Relaxed structures from a DFT study of the reaction N-AlMe2* + NH3 + NH3 → N-AlMe(NH2)* + CH4 + NH3 (co-reactant's ligand exchange; following N-H* + AlMe3 → N-AlMe2* + CH4; the grafted Al is bonded to one N and one NH2 of the surface) on AlN(10-10), with one NH2 on each top Al and one H on each top N

They can include metastable forms and reference structures, such as a clean host or a free molecule. Learned potentials proposed many of the starting structures, and made any amorphous part.

A slab (Al49C2H41N60), relaxed in r2SCAN+rVV10 with the first 72 atoms held:
152
Lattice="10.556 0 0 -4.6852 8.7729 0 0 0 32.5" pbc="T T F"
H 1.182 0.505 6
H 3.92 1.971 6
H 6.657 3.428 6
H -1.161 4.895 6
H 1.577 6.352 6
H 4.315 7.818 6
H 2.739 0.37 6.476
H 5.476 1.83 6.475
H 8.215 3.294 6.476
H 0.396 4.754 6.476
H 3.135 6.218 6.476
H 5.872 7.679 6.476
N 1.778 0.233 6.77
N 4.515 1.695 6.77
N 7.253 3.156 6.77
N -0.566 4.62 6.77
N 2.173 6.081 6.771
N 4.91 7.544 6.77
H 8.093 1.277 7.665
H 0.274 2.738 7.665
H 3.012 4.201 7.665
H 5.75 5.662 7.665
H -2.068 7.125 7.665
H 0.67 8.586 7.665
Al 1.391 0.721 8.49
Al 4.128 2.183 8.49
Al 6.866 3.645 8.49
Al -0.952 5.107 8.49
Al 1.786 6.569 8.49
Al 4.524 8.031 8.49
N 8.298 0.921 8.608
N 0.48 2.384 8.607
N 3.218 3.846 8.607
N 5.956 5.308 8.607
N -1.863 6.77 8.607
N 0.875 8.232 8.607
N 3.023 0.95 9.423
N 5.761 2.412 9.423
N -2.057 3.875 9.423
N 0.681 5.337 9.423
N 3.418 6.799 9.423
N -4.4 8.261 9.423
Al 6.633 0.752 9.457
Al 9.371 2.214 9.457
Al 1.553 3.676 9.457
Al 4.29 5.138 9.457
Al 7.028 6.6 9.457
Al -0.79 8.062 9.457
Al 0.003 0.001 11.213
N 6.924 0.212 11.232
Al 2.741 1.463 11.213
N -0.894 1.674 11.232
Al 5.479 2.925 11.213
N 1.844 3.136 11.232
Al -2.339 4.387 11.213
N 4.581 4.598 11.232
Al 0.398 5.849 11.213
N -3.237 6.06 11.232
Al 3.136 7.311 11.213
N -0.499 7.522 11.232
Al 5.278 0.001 12.131
N 1.648 0.214 12.116
Al 8.016 1.463 12.131
N 4.386 1.676 12.116
Al 0.198 2.925 12.131
N 7.124 3.138 12.116
Al 2.936 4.387 12.131
N -0.694 4.6 12.116
Al 5.673 5.849 12.131
N 2.043 6.062 12.116
Al -2.145 7.311 12.131
N 4.781 7.524 12.116
Al 1.369 0.732 13.904
N 8.294 0.942 13.917
Al 4.109 2.193 13.903
N 0.475 2.407 13.921
Al 6.847 3.658 13.904
N 3.214 3.868 13.92
Al -0.966 5.122 13.91
N 5.95 5.331 13.921
Al 1.766 6.579 13.911
N -1.866 6.791 13.917
Al 4.497 8.039 13.91
N 0.872 8.253 13.92
Al 6.654 0.726 14.818
N 3.017 0.94 14.796
Al 9.382 2.193 14.818
N 5.758 2.403 14.796
Al 1.566 3.661 14.82
N -2.06 3.871 14.8
Al 4.301 5.122 14.82
N 0.677 5.335 14.822
Al -3.511 6.583 14.818
N 3.406 6.793 14.822
Al -0.774 8.034 14.818
N 6.145 8.253 14.8
Al 10.535 0.024 16.57
N 6.933 0.2 16.609
Al 2.726 1.492 16.567
N 9.643 1.671 16.609
Al 5.459 2.953 16.566
N 1.837 3.147 16.608
Al -2.349 4.419 16.57
N 4.578 4.611 16.608
Al 0.433 5.867 16.623
N -3.222 6.075 16.609
Al 3.099 7.291 16.622
N -0.492 7.51 16.609
N 1.646 0.208 17.401
N 4.404 1.639 17.398
N 7.126 3.137 17.4
N -0.684 4.577 17.429
N 4.792 7.502 17.43
Al 7.997 1.466 17.535
Al 0.206 2.888 17.53
Al 2.941 4.379 17.54
Al 5.701 5.823 17.53
Al -2.135 7.328 17.536
Al 0.602 8.758 17.486
N 2.047 6.054 17.572
H 1.467 0.612 18.334
H 4.181 2.055 18.317
H 6.891 3.506 18.334
H -0.834 4.847 18.403
H 4.652 7.778 18.403
N 0.454 2.272 19.234
N 3.304 3.728 19.2
N 6.071 5.275 19.236
N 8.028 1.178 19.334
N -1.908 7.139 19.334
N 0.888 8.221 19.263
Al 1.813 6.498 19.449
H -0.361 1.774 19.581
H 6.95 5.656 19.576
H 6.134 0.174 19.716
H 4.135 3.95 19.726
H -0.028 8.153 19.712
H 2.666 3.201 19.774
H 8.306 0.365 19.862
H -1.386 6.453 19.858
H 8.013 1.971 19.962
H 0.733 2.903 19.973
H 5.398 5.424 19.976
H -2.57 7.577 19.961
H -0.236 4.836 20.273
H 4.331 7.292 20.275
C 0.623 5.413 20.628
C 3.376 6.892 20.628
H 1.252 4.698 21.171
H 3.624 5.97 21.166
H 0.237 6.097 21.396
H 3.018 7.588 21.399

A slab (Al49CH40N61), relaxed in r2SCAN+rVV10 with the first 72 atoms held:
151
Lattice="10.556 0 0 -4.6852 8.7729 0 0 0 32.5" pbc="T T F"
H 1.182 0.505 6
H 3.919 1.971 6
H 6.657 3.428 6
H -1.161 4.895 6
H 1.577 6.352 6
H 4.315 7.818 6
H 2.739 0.37 6.476
H 5.476 1.83 6.475
H 8.215 3.294 6.476
H 0.396 4.754 6.476
H 3.135 6.218 6.476
H 5.872 7.679 6.476
N 1.778 0.233 6.77
N 4.515 1.695 6.77
N 7.253 3.156 6.771
N -0.566 4.62 6.77
N 2.173 6.081 6.771
N 4.91 7.544 6.77
H 8.093 1.277 7.665
H 0.274 2.738 7.665
H 3.012 4.201 7.665
H 5.75 5.662 7.665
H -2.068 7.125 7.665
H 0.67 8.586 7.665
Al 1.391 0.721 8.49
Al 4.128 2.183 8.49
Al 6.866 3.645 8.49
Al -0.952 5.107 8.49
Al 1.786 6.569 8.49
Al 4.524 8.031 8.49
N 8.298 0.921 8.607
N 0.48 2.384 8.607
N 3.218 3.846 8.607
N 5.956 5.308 8.607
N -1.863 6.77 8.607
N 0.875 8.232 8.607
N 3.023 0.95 9.423
N 5.761 2.412 9.423
N -2.057 3.875 9.423
N 0.681 5.337 9.423
N 3.418 6.799 9.423
N -4.4 8.261 9.423
Al 6.633 0.752 9.457
Al 9.371 2.214 9.457
Al 1.553 3.676 9.457
Al 4.29 5.138 9.457
Al 7.028 6.6 9.457
Al -0.79 8.062 9.457
Al 0.003 0.001 11.213
N 6.924 0.212 11.232
Al 2.741 1.463 11.213
N -0.894 1.674 11.232
Al 5.479 2.925 11.213
N 1.843 3.136 11.232
Al -2.339 4.387 11.213
N 4.581 4.598 11.232
Al 0.398 5.849 11.213
N -3.237 6.06 11.232
Al 3.136 7.311 11.213
N -0.499 7.522 11.232
Al 5.278 0.001 12.131
N 1.648 0.213 12.116
Al 8.016 1.463 12.131
N 4.386 1.676 12.116
Al 0.198 2.925 12.131
N 7.124 3.138 12.116
Al 2.936 4.387 12.131
N -0.694 4.6 12.116
Al 5.673 5.849 12.131
N 2.043 6.062 12.116
Al -2.145 7.311 12.131
N 4.781 7.524 12.116
Al 1.368 0.732 13.905
N 8.294 0.942 13.917
Al 4.109 2.193 13.901
N 0.476 2.407 13.921
Al 6.847 3.657 13.903
N 3.213 3.867 13.919
Al -0.966 5.122 13.908
N 5.95 5.33 13.921
Al 1.767 6.58 13.911
N -1.867 6.792 13.917
Al 4.498 8.039 13.91
N 0.871 8.252 13.92
Al 6.655 0.724 14.819
N 3.02 0.94 14.798
Al 9.383 2.192 14.819
N 5.756 2.4 14.795
Al 1.567 3.66 14.821
N -2.058 3.871 14.796
Al 4.301 5.122 14.82
N 0.676 5.335 14.822
Al -3.513 6.585 14.816
N 3.406 6.792 14.821
Al -0.775 8.034 14.819
N 6.144 8.254 14.802
Al 10.531 0.02 16.577
N 6.932 0.197 16.61
Al 2.726 1.493 16.566
N 9.645 1.671 16.608
Al 5.459 2.953 16.561
N 1.838 3.145 16.61
Al -2.348 4.421 16.564
N 4.572 4.606 16.607
Al 0.431 5.869 16.619
N -3.224 6.077 16.605
Al 3.11 7.291 16.624
N -0.496 7.512 16.615
N 1.647 0.212 17.399
N 4.401 1.649 17.409
N 7.132 3.132 17.38
N -0.684 4.58 17.431
N 4.802 7.494 17.437
Al 7.999 1.463 17.538
Al 0.203 2.887 17.533
Al 2.933 4.381 17.544
Al 5.7 5.813 17.53
Al -2.146 7.326 17.536
Al 0.601 8.763 17.485
N 2.043 6.058 17.566
H 1.469 0.606 18.335
H 4.227 2.051 18.342
H 6.926 3.513 18.313
H -0.841 4.849 18.404
H 4.611 7.743 18.416
N 0.436 2.267 19.241
N 3.231 3.698 19.226
N 5.961 5.224 19.229
N 8.012 1.144 19.326
N -1.97 7.147 19.341
N 0.864 8.233 19.271
Al 1.793 6.531 19.416
H 2.565 3.001 19.541
H -0.34 1.69 19.554
H 6.115 0.189 19.717
H 5.422 4.498 19.678
H -0.055 8.161 19.713
H 8.228 0.251 19.766
H 6.663 5.6 19.847
H -1.549 6.407 19.883
H -2.619 7.642 19.939
H 8.133 1.895 19.991
H 0.647 2.905 19.997
H 3.418 4.304 20.014
H 4.251 6.41 20.029
N 3.412 6.966 20.179
H -0.209 4.886 20.285
C 0.654 5.453 20.646
H 1.277 4.729 21.182
H 3.384 7.18 21.171
H 0.266 6.137 21.414

A slab (Al49CH40N61), relaxed in r2SCAN+rVV10 with the first 72 atoms held:
151
Lattice="10.556 0 0 -4.6852 8.7729 0 0 0 32.5" pbc="T T F"
H 1.182 0.505 6
H 3.919 1.971 6
H 6.657 3.428 6
H -1.161 4.895 6
H 1.577 6.352 6
H 4.315 7.818 6
H 2.739 0.37 6.476
H 5.476 1.83 6.475
H 8.215 3.294 6.476
H 0.396 4.754 6.476
H 3.135 6.218 6.476
H 5.872 7.679 6.476
N 1.778 0.233 6.77
N 4.515 1.695 6.77
N 7.253 3.156 6.771
N -0.566 4.62 6.77
N 2.173 6.081 6.771
N 4.91 7.544 6.77
H 8.093 1.277 7.665
H 0.274 2.738 7.665
H 3.012 4.201 7.665
H 5.75 5.662 7.665
H -2.068 7.125 7.665
H 0.67 8.586 7.665
Al 1.391 0.721 8.49
Al 4.128 2.183 8.49
Al 6.866 3.645 8.49
Al -0.952 5.107 8.49
Al 1.786 6.569 8.49
Al 4.524 8.031 8.49
N 8.298 0.921 8.607
N 0.48 2.384 8.607
N 3.218 3.846 8.607
N 5.956 5.308 8.607
N -1.863 6.77 8.607
N 0.875 8.232 8.607
N 3.023 0.95 9.423
N 5.761 2.412 9.423
N -2.057 3.875 9.423
N 0.681 5.337 9.423
N 3.418 6.799 9.423
N -4.4 8.261 9.423
Al 6.633 0.752 9.457
Al 9.371 2.214 9.457
Al 1.553 3.676 9.457
Al 4.29 5.138 9.457
Al 7.028 6.6 9.457
Al -0.79 8.062 9.457
Al 0.003 0.001 11.213
N 6.924 0.212 11.232
Al 2.741 1.463 11.213
N -0.894 1.674 11.232
Al 5.479 2.925 11.213
N 1.843 3.136 11.232
Al -2.339 4.387 11.213
N 4.581 4.598 11.232
Al 0.398 5.849 11.213
N -3.237 6.06 11.232
Al 3.136 7.311 11.213
N -0.499 7.522 11.232
Al 5.278 0.001 12.131
N 1.648 0.213 12.116
Al 8.016 1.463 12.131
N 4.386 1.676 12.116
Al 0.198 2.925 12.131
N 7.124 3.138 12.116
Al 2.936 4.387 12.131
N -0.694 4.6 12.116
Al 5.673 5.849 12.131
N 2.043 6.062 12.116
Al -2.145 7.311 12.131
N 4.781 7.524 12.116
Al 1.369 0.731 13.904
N 8.294 0.943 13.917
Al 4.109 2.193 13.901
N 0.476 2.407 13.921
Al 6.847 3.658 13.905
N 3.214 3.868 13.919
Al -0.967 5.121 13.91
N 5.95 5.331 13.921
Al 1.765 6.579 13.912
N -1.867 6.791 13.917
Al 4.497 8.039 13.908
N 0.873 8.253 13.921
Al 6.654 0.726 14.819
N 3.019 0.939 14.795
Al -1.174 2.197 14.816
N 5.756 2.401 14.799
Al 1.567 3.662 14.82
N -2.061 3.872 14.802
Al 4.302 5.121 14.821
N 0.677 5.335 14.821
Al -3.511 6.582 14.819
N 3.406 6.793 14.822
Al -0.773 8.033 14.819
N 6.143 8.252 14.796
Al 10.532 0.026 16.564
N 6.933 0.205 16.615
Al 2.725 1.494 16.562
N 9.644 1.674 16.605
Al 5.459 2.953 16.566
N 1.845 3.15 16.608
Al -2.344 4.42 16.577
N 4.58 4.609 16.61
Al 0.426 5.859 16.624
N -3.223 6.074 16.608
Al 3.098 7.294 16.619
N -0.489 7.509 16.61
N 1.646 0.203 17.38
N 4.397 1.648 17.41
N 7.124 3.137 17.4
N -0.683 4.566 17.437
N 4.79 7.504 17.431
Al 8.005 1.472 17.535
Al 0.214 2.884 17.529
Al 2.943 4.387 17.544
Al 5.703 5.825 17.533
Al -2.134 7.326 17.539
Al 0.597 8.762 17.485
N 2.045 6.059 17.567
H 1.446 0.584 18.315
H 4.16 2.016 18.343
H 6.895 3.503 18.336
H -0.788 4.862 18.415
H 4.654 7.785 18.403
N 0.552 2.348 19.233
N 3.341 3.759 19.226
N 6.087 5.288 19.241
N 8.058 1.219 19.341
N -1.874 7.136 19.325
N 0.898 8.253 19.271
Al 1.792 6.531 19.416
H 4.289 3.924 19.545
H 6.999 5.608 19.556
H 6.161 0.205 19.704
H 1.456 2.377 19.681
H -0.018 8.195 19.725
H -0.148 1.945 19.837
H -1.245 6.465 19.764
H 8.425 0.446 19.874
H 8.045 2.033 19.941
H 2.729 3.94 20.012
H 0.518 4.425 20.029
H 5.44 5.466 19.997
H -2.565 7.448 19.993
N 0.531 5.43 20.184
H 4.275 7.275 20.287
C 3.322 6.876 20.646
H 0.376 5.568 21.177
H 3.573 5.953 21.18
H 2.971 7.577 21.415

A slab (Al49CH40N61), relaxed in r2SCAN+rVV10 with the first 72 atoms held:
151
Lattice="10.556 0 0 -4.6852 8.7729 0 0 0 32.5" pbc="T T F"
H 1.182 0.505 6
H 3.919 1.971 6
H 6.657 3.428 6
H -1.161 4.895 6
H 1.577 6.352 6
H 4.315 7.818 6
H 2.739 0.37 6.476
H 5.476 1.83 6.475
H 8.215 3.294 6.476
H 0.396 4.754 6.476
H 3.135 6.218 6.476
H 5.872 7.679 6.476
N 1.778 0.233 6.77
N 4.515 1.695 6.77
N 7.253 3.156 6.771
N -0.566 4.62 6.77
N 2.173 6.081 6.771
N 4.91 7.544 6.77
H 8.093 1.277 7.665
H 0.274 2.738 7.665
H 3.012 4.201 7.665
H 5.75 5.662 7.665
H -2.068 7.125 7.665
H 0.67 8.586 7.665
Al 1.391 0.721 8.49
Al 4.128 2.183 8.49
Al 6.866 3.645 8.49
Al -0.952 5.107 8.49
Al 1.786 6.569 8.49
Al 4.524 8.031 8.49
N 8.298 0.921 8.607
N 0.48 2.384 8.607
N 3.218 3.846 8.607
N 5.956 5.308 8.607
N -1.863 6.77 8.607
N 0.875 8.232 8.607
N 3.023 0.95 9.423
N 5.761 2.412 9.423
N -2.057 3.875 9.423
N 0.681 5.337 9.423
N 3.418 6.799 9.423
N -4.4 8.261 9.423
Al 6.633 0.752 9.457
Al 9.371 2.214 9.457
Al 1.553 3.676 9.457
Al 4.29 5.138 9.457
Al 7.028 6.6 9.457
Al -0.79 8.062 9.457
Al 0.003 0.001 11.213
N 6.924 0.212 11.232
Al 2.741 1.463 11.213
N -0.894 1.674 11.232
Al 5.479 2.925 11.213
N 1.843 3.136 11.232
Al -2.339 4.387 11.213
N 4.581 4.598 11.232
Al 0.398 5.849 11.213
N -3.237 6.06 11.232
Al 3.136 7.311 11.213
N -0.499 7.522 11.232
Al 5.278 0.001 12.131
N 1.648 0.213 12.116
Al 8.016 1.463 12.131
N 4.386 1.676 12.116
Al 0.198 2.925 12.131
N 7.124 3.138 12.116
Al 2.936 4.387 12.131
N -0.694 4.6 12.116
Al 5.673 5.849 12.131
N 2.043 6.062 12.116
Al -2.145 7.311 12.131
N 4.781 7.524 12.116
Al 1.372 0.731 13.907
N 8.292 0.944 13.916
Al 4.109 2.193 13.904
N 0.474 2.404 13.918
Al 6.848 3.656 13.909
N 3.214 3.867 13.917
Al -0.969 5.121 13.909
N 5.952 5.329 13.92
Al 1.766 6.579 13.909
N -1.868 6.792 13.917
Al 4.5 8.042 13.907
N 0.871 8.253 13.92
Al 6.651 0.727 14.819
N 3.021 0.942 14.807
Al 9.381 2.194 14.816
N 5.752 2.402 14.808
Al 1.563 3.659 14.811
N -2.06 3.872 14.809
Al 4.304 5.121 14.815
N 0.674 5.333 14.812
Al -3.511 6.579 14.819
N 3.412 6.794 14.811
Al -0.774 8.035 14.82
N -4.407 8.252 14.802
Al 10.533 0.021 16.571
N 6.93 0.209 16.608
Al 2.732 1.486 16.579
N 9.645 1.667 16.6
Al 5.467 2.944 16.583
N 1.843 3.135 16.596
Al -2.338 4.419 16.589
N 4.579 4.597 16.605
Al 0.422 5.874 16.61
N -3.23 6.07 16.61
Al 3.097 7.304 16.605
N -0.504 7.517 16.61
N 1.641 0.211 17.414
N 7.135 3.134 17.411
N -0.672 4.579 17.438
N 4.789 7.497 17.426
Al 8.003 1.46 17.538
N 4.407 1.636 17.452
Al 0.203 2.888 17.517
Al 2.917 4.41 17.477
Al 5.694 5.817 17.533
N 2.042 6.07 17.505
Al -2.144 7.319 17.537
Al 0.622 8.721 17.519
H 1.497 0.584 18.361
H 4.228 1.969 18.403
H 6.899 3.484 18.351
H -0.725 4.838 18.433
H 4.637 7.784 18.395
N 0.465 2.332 19.248
N 6.02 5.243 19.24
N 8.049 1.131 19.322
N 2.969 4.143 19.3
N -1.925 7.097 19.329
N 0.906 8.089 19.26
Al 1.906 6.295 19.447
H -0.209 1.623 19.523
H 2.408 3.366 19.643
H 6.917 5.564 19.593
H -0.025 7.965 19.671
H 6.094 0.023 19.795
H 8.21 0.269 19.818
H 3.853 4.125 19.791
H -1.452 6.314 19.764
H 0.349 3.074 19.929
H 8.194 1.895 19.969
H 5.351 5.422 19.976
H -2.605 7.472 19.976
N 0.506 5.445 20.348
H 4.34 7.264 20.324
C 3.37 6.899 20.678
H 0.838 4.677 20.923
H 0.041 6.066 21.004
H 3.606 6.049 21.33
H 2.977 7.674 21.348

A slab (Al49CH40N61), relaxed in r2SCAN+rVV10 with the first 72 atoms held:
151
Lattice="10.556 0 0 -4.6852 8.7729 0 0 0 32.5" pbc="T T F"
H 1.182 0.505 6
H 3.92 1.971 6
H 6.657 3.428 6
H -1.161 4.895 6
H 1.577 6.352 6
H 4.315 7.818 6
H 2.739 0.37 6.476
H 5.476 1.83 6.475
H 8.215 3.294 6.476
H 0.396 4.754 6.476
H 3.135 6.218 6.476
H 5.872 7.679 6.476
N 1.778 0.233 6.77
N 4.515 1.695 6.77
N 7.253 3.156 6.77
N -0.566 4.62 6.77
N 2.173 6.081 6.771
N 4.91 7.544 6.77
H 8.093 1.277 7.665
H 0.274 2.738 7.665
H 3.012 4.201 7.665
H 5.75 5.662 7.665
H -2.068 7.125 7.665
H 0.67 8.586 7.665
Al 1.391 0.721 8.49
Al 4.128 2.183 8.49
Al 6.866 3.645 8.49
Al -0.952 5.107 8.49
Al 1.786 6.569 8.49
Al 4.524 8.031 8.49
N 8.298 0.921 8.608
N 0.48 2.384 8.607
N 3.218 3.846 8.607
N 5.956 5.308 8.607
N -1.863 6.77 8.607
N 0.875 8.232 8.607
N 3.023 0.95 9.423
N 5.761 2.412 9.423
N -2.057 3.875 9.423
N 0.681 5.337 9.423
N 3.418 6.799 9.423
N -4.4 8.261 9.423
Al 6.633 0.752 9.457
Al 9.371 2.214 9.457
Al 1.553 3.676 9.457
Al 4.29 5.138 9.457
Al 7.028 6.6 9.457
Al -0.79 8.062 9.457
Al 0.003 0.001 11.213
N 6.924 0.212 11.232
Al 2.741 1.463 11.213
N -0.894 1.674 11.232
Al 5.479 2.925 11.213
N 1.844 3.136 11.232
Al -2.339 4.387 11.213
N 4.581 4.598 11.232
Al 0.398 5.849 11.213
N -3.237 6.06 11.232
Al 3.136 7.311 11.213
N -0.499 7.522 11.232
Al 5.278 0.001 12.131
N 1.648 0.214 12.116
Al 8.016 1.463 12.131
N 4.386 1.676 12.116
Al 0.198 2.925 12.131
N 7.124 3.138 12.116
Al 2.936 4.387 12.131
N -0.694 4.6 12.116
Al 5.673 5.849 12.131
N 2.043 6.062 12.116
Al -2.145 7.311 12.131
N 4.781 7.524 12.116
Al 1.368 0.732 13.906
N 8.294 0.943 13.917
Al 4.109 2.193 13.902
N 0.476 2.407 13.921
Al 6.847 3.657 13.904
N 3.213 3.867 13.919
Al -0.966 5.122 13.908
N 5.95 5.331 13.921
Al 1.767 6.58 13.912
N -1.867 6.792 13.917
Al 4.498 8.04 13.91
N 0.871 8.252 13.921
Al 6.655 0.725 14.819
N 3.019 0.94 14.799
Al 9.383 2.193 14.819
N 5.756 2.401 14.795
Al 1.567 3.66 14.821
N -2.058 3.872 14.796
Al 4.3 5.122 14.82
N 0.676 5.335 14.822
Al -3.513 6.585 14.816
N 3.406 6.793 14.822
Al -0.775 8.034 14.819
N 6.144 8.255 14.802
Al 10.531 0.021 16.578
N 6.932 0.198 16.61
Al 2.726 1.493 16.567
N 9.645 1.671 16.608
Al 5.459 2.954 16.562
N 1.838 3.145 16.61
Al -2.348 4.422 16.564
N 4.572 4.607 16.608
Al 0.431 5.869 16.619
N -3.224 6.077 16.605
Al 3.109 7.292 16.624
N -0.496 7.513 16.615
N 1.647 0.213 17.401
N 4.401 1.65 17.41
N 7.132 3.133 17.38
N -0.685 4.58 17.431
N 4.801 7.495 17.438
Al 7.999 1.464 17.539
Al 0.203 2.888 17.533
Al 2.933 4.381 17.545
Al 5.7 5.815 17.53
Al -2.146 7.327 17.536
Al 0.601 8.764 17.485
N 2.043 6.059 17.567
H 1.47 0.606 18.337
H 4.227 2.053 18.343
H 6.925 3.514 18.314
H -0.842 4.849 18.403
H 4.611 7.744 18.417
N 0.436 2.272 19.242
N 3.232 3.7 19.226
N 5.961 5.225 19.229
N 8.013 1.145 19.326
N -1.968 7.146 19.341
N 0.866 8.235 19.271
Al 1.792 6.532 19.416
H 2.567 3.002 19.542
H -0.339 1.695 19.557
H 6.121 0.191 19.712
H 5.42 4.501 19.678
H -0.052 8.168 19.717
H 8.232 0.253 19.767
H 6.666 5.598 19.846
H -1.536 6.41 19.879
H -2.627 7.625 19.94
H 8.13 1.897 19.99
H 0.645 2.913 19.995
H 3.418 4.307 20.014
H 4.251 6.411 20.029
N 3.412 6.966 20.18
H -0.212 4.892 20.289
C 0.655 5.454 20.648
H 1.279 4.726 21.177
H 3.385 7.176 21.172
H 0.275 6.137 21.42

A slab (Al49CH40N61), relaxed in r2SCAN+rVV10 with the first 72 atoms held:
151
Lattice="10.556 0 0 -4.6852 8.7729 0 0 0 32.5" pbc="T T F"
H 1.182 0.505 6
H 3.92 1.971 6
H 6.657 3.428 6
H -1.161 4.895 6
H 1.577 6.352 6
H 4.315 7.818 6
H 2.739 0.37 6.476
H 5.476 1.83 6.475
H 8.215 3.294 6.476
H 0.396 4.754 6.476
H 3.135 6.218 6.476
H 5.872 7.679 6.476
N 1.778 0.233 6.77
N 4.515 1.695 6.77
N 7.253 3.156 6.77
N -0.566 4.62 6.77
N 2.173 6.081 6.771
N 4.91 7.544 6.77
H 8.093 1.277 7.665
H 0.274 2.738 7.665
H 3.012 4.201 7.665
H 5.75 5.662 7.665
H -2.068 7.125 7.665
H 0.67 8.586 7.665
Al 1.391 0.721 8.49
Al 4.128 2.183 8.49
Al 6.866 3.645 8.49
Al -0.952 5.107 8.49
Al 1.786 6.569 8.49
Al 4.524 8.031 8.49
N 8.298 0.921 8.608
N 0.48 2.384 8.607
N 3.218 3.846 8.607
N 5.956 5.308 8.607
N -1.863 6.77 8.607
N 0.875 8.232 8.607
N 3.023 0.95 9.423
N 5.761 2.412 9.423
N -2.057 3.875 9.423
N 0.681 5.337 9.423
N 3.418 6.799 9.423
N -4.4 8.261 9.423
Al 6.633 0.752 9.457
Al 9.371 2.214 9.457
Al 1.553 3.676 9.457
Al 4.29 5.138 9.457
Al 7.028 6.6 9.457
Al -0.79 8.062 9.457
Al 0.003 0.001 11.213
N 6.924 0.212 11.232
Al 2.741 1.463 11.213
N -0.894 1.674 11.232
Al 5.479 2.925 11.213
N 1.844 3.136 11.232
Al -2.339 4.387 11.213
N 4.581 4.598 11.232
Al 0.398 5.849 11.213
N -3.237 6.06 11.232
Al 3.136 7.311 11.213
N -0.499 7.522 11.232
Al 5.278 0.001 12.131
N 1.648 0.214 12.116
Al 8.016 1.463 12.131
N 4.386 1.676 12.116
Al 0.198 2.925 12.131
N 7.124 3.138 12.116
Al 2.936 4.387 12.131
N -0.694 4.6 12.116
Al 5.673 5.849 12.131
N 2.043 6.062 12.116
Al -2.145 7.311 12.131
N 4.781 7.524 12.116
Al 1.376 0.734 13.909
N 8.299 0.949 13.917
Al 4.105 2.195 13.906
N 0.481 2.406 13.923
Al 6.842 3.655 13.907
N 3.213 3.868 13.922
Al -0.972 5.12 13.903
N 5.95 5.328 13.924
Al 1.768 6.571 13.914
N -1.874 6.792 13.916
Al 4.504 8.043 13.904
N 0.871 8.25 13.92
Al 6.653 0.725 14.803
N 3.022 0.944 14.815
Al -1.164 2.198 14.811
N 5.752 2.398 14.807
Al 1.569 3.664 14.835
N -2.064 3.868 14.805
Al 4.297 5.122 14.828
N 0.659 5.324 14.796
Al -3.515 6.581 14.818
N 3.424 6.802 14.793
Al -0.779 8.034 14.813
N -4.407 8.257 14.809
Al -0.008 0.021 16.579
N 6.943 0.212 16.597
Al 2.732 1.494 16.595
N 9.657 1.677 16.615
Al 5.446 2.948 16.578
N 1.848 3.137 16.626
Al -2.351 4.422 16.569
N 4.578 4.594 16.617
Al 0.446 5.869 16.604
N -3.23 6.072 16.616
Al 3.092 7.271 16.599
N -0.511 7.511 16.598
N 1.653 0.201 17.428
N 4.414 1.624 17.449
N 7.126 3.127 17.414
N -0.693 4.578 17.433
N 2.036 6.072 17.427
N 4.793 7.503 17.432
Al 8.004 1.472 17.455
Al 0.22 2.904 17.54
Al 5.688 5.812 17.528
Al -2.135 7.314 17.534
Al 0.619 8.719 17.461
Al 2.898 4.467 17.569
H 6.901 3.548 18.33
H 1.432 0.593 18.356
H 4.314 1.9 18.432
H -0.804 4.871 18.404
H 4.635 7.717 18.416
H 1.461 7.319 19.087
N 6.015 5.254 19.247
N 0.529 2.334 19.257
N 3.124 4.006 19.325
N -1.857 7.097 19.341
N 0.971 8.211 19.26
N 8.122 1.184 19.359
H 8.945 0.644 19.623
H 1.391 2.765 19.599
H 0.044 7.927 19.617
H 8.327 2.11 19.737
H 3.754 3.344 19.76
H 5.174 5.052 19.778
H 6.649 5.803 19.813
H -1.642 6.237 19.824
H -0.133 2.359 20.019
H 2.773 4.639 20.032
H -2.419 7.656 19.971
H 5.921 3.041 20.276
Al 6.577 0.615 20.434
N 5.582 2.137 20.594
H 5.086 2.304 21.46
H 3.157 7.565 21.751
C 2.558 8.444 22.019
H 7.876 0.303 22.65
H 1.752 8.076 22.662
